Relaxed structures from a DFT study of one In atom on free-standing monolayer h-BN with a single B vacancy, at 2% biaxial tension

They can include metastable forms and reference structures, such as a clean host or a free molecule. Learned potentials proposed many of the starting structures, and made any amorphous part.

A slab (B35InN36), relaxed in r2SCAN+rVV10:
72
Lattice="15.2964 0 0 -7.6482 13.247 0 0 0 14" pbc="T T F"
N -2.557 5.904 6.246
N -0.001 5.908 6.244
B -1.279 6.633 6.232
B 1.276 6.633 6.236
N -1.273 8.097 6.219
N 1.271 8.097 6.221
B -2.544 8.825 6.235
B -0.001 8.832 6.217
B 2.542 8.825 6.235
N -2.533 10.293 6.249
N -0.001 10.3 6.219
N 2.53 10.293 6.243
B -1.267 11.037 6.236
B 1.264 11.037 6.231
N 1.256 12.509 6.247
B 5.132 0.002 6.312
B 7.647 0.003 6.261
B 10.162 0.002 6.298
N 7.647 1.475 6.294
N 10.188 1.475 6.341
B 6.375 2.212 6.323
B 8.919 2.212 6.314
N 6.375 3.682 6.331
N 8.919 3.682 6.323
N 11.465 3.685 6.341
B -0.001 4.45 6.319
B 2.567 4.445 6.312
B 5.102 4.416 6.326
B 7.647 4.416 6.325
B 10.192 4.416 6.314
B 12.727 4.445 6.299
N 2.555 5.903 6.257
N 5.1 5.886 6.302
N 7.647 5.885 6.33
N 10.194 5.887 6.292
B 3.825 6.622 6.268
B 6.374 6.62 6.325
B 8.919 6.62 6.321
B 11.468 6.622 6.26
N -3.815 8.082 6.252
N 3.813 8.082 6.255
B 5.082 8.801 6.309
B 10.212 8.801 6.31
B -3.796 11.022 6.327
B 3.794 11.023 6.316
N -1.259 12.509 6.254
N 3.757 12.501 6.349
N 5.105 1.475 6.357
B 3.826 2.21 6.44
B 11.467 2.21 6.422
N -1.3 3.741 6.351
N 1.298 3.741 6.36
N 3.829 3.685 6.358
N 6.371 8.087 6.356
N 8.923 8.088 6.355
B 7.647 8.827 6.436
N -5.059 10.252 6.364
N 5.056 10.252 6.357
N -3.76 12.501 6.366
N 2.558 1.478 6.63
N 12.736 1.478 6.612
B -1.302 2.313 6.646
N 7.647 10.292 6.627
B 4.994 13.217 6.644
B 1.298 2.313 6.655
B -6.296 10.964 6.661
B 6.294 10.965 6.652
B -4.996 13.216 6.663
N -0.003 1.801 6.976
N -6.088 12.345 6.992
N 6.087 12.348 6.972
In 15.292 0.001 7.783
